LuSc3H4O4Se4 (Cm)

LuSc3H4O4Se4 was derived from LuHOSe (P21/m; itself a constructed crystal) by replacing 75% of the Lu by Sc in an ordered pattern.

We optimised the atoms and lattice with plane-wave HSE06 in VASP, keeping the symmetry. For comparison we relaxed it with r2SCAN (VASP) and the machine-learned potential MACE-MPA-0+D3(BJ).

Computing times, on virtual CPUs of a shared Intel Xeon server
Method | k-points | One run
HSE06 (VASP) | 2×2×2 | 5.8 min on 12 CPUs
r2SCAN (VASP) | 4×4×4 | 3.9 min on 4 CPUs
mBJ (VASP) | 4×4×4 | 8.4 min on 2 CPUs
B3PW91 (VASP) | 2×2×2 | 5.9 min on 8 CPUs
MACE-MPA-0+D3(BJ) | n/a | under 1 s on 1 CPU
One run is the wall time to compute the 16-atom cell from scratch, at fixed geometry with those k-points, plus any analysis of its bands, orbitals and charges, which differs between methods. Semilocal runs correct the energies, forces and stresses of HSE06 (VASP) for a coarse k-mesh, and a single run's time leaves them out.

The HSE06 k-mesh is coarse, which can put its gap about 0.1 eV off.

The crystal is monoclinic (Cm). Its primitive cell in extended XYZ format, in Å:
16
Lattice="2.9079 0 5.7079 -5.4817 3.7947 -0.0448 -5.4817 -3.7947 -0.0448" pbc="T T T"
H -4.24 -0.902 5.077
H -4.24 2.799 5.077
H -3.837 -2.846 0.658
H -3.814 0.949 0.593
O -3.27 -0.891 5.141
O -3.27 2.789 5.141
O -4.801 -2.846 0.525
O -4.781 0.949 0.483
Se -2.617 -0.9 2.009
Se -8.098 -0.997 1.964
Se 0.014 0.949 3.587
Se -5.386 0.949 3.523
Sc -5.401 -0.934 1.487
Sc -5.401 2.831 1.487
Sc -2.646 0.949 4.122
Lu -2.654 -2.846 4.072

At 0 K, MACE-MPA-0+D3(BJ) finds no imaginary vibration at the zone centre. Its HSE06 energy of mixing from LuHOSe and ScHOSe in the P21/m structure is +4 meV/atom.

Property | HSE06 | r2SCAN | MACE-MPA-0+D3(BJ)
Band gap (eV) | 2.48 | 1.82 | n/a
Formation energy (eV/atom) | −2.008 | −2.041 | −2.036
Volume per atom (Å³) | 14.78 | 14.76 | 14.28
Bulk modulus (GPa) | n/a | n/a | 74

In HSE06 the gap is indirect; the valence edge is mainly Se p.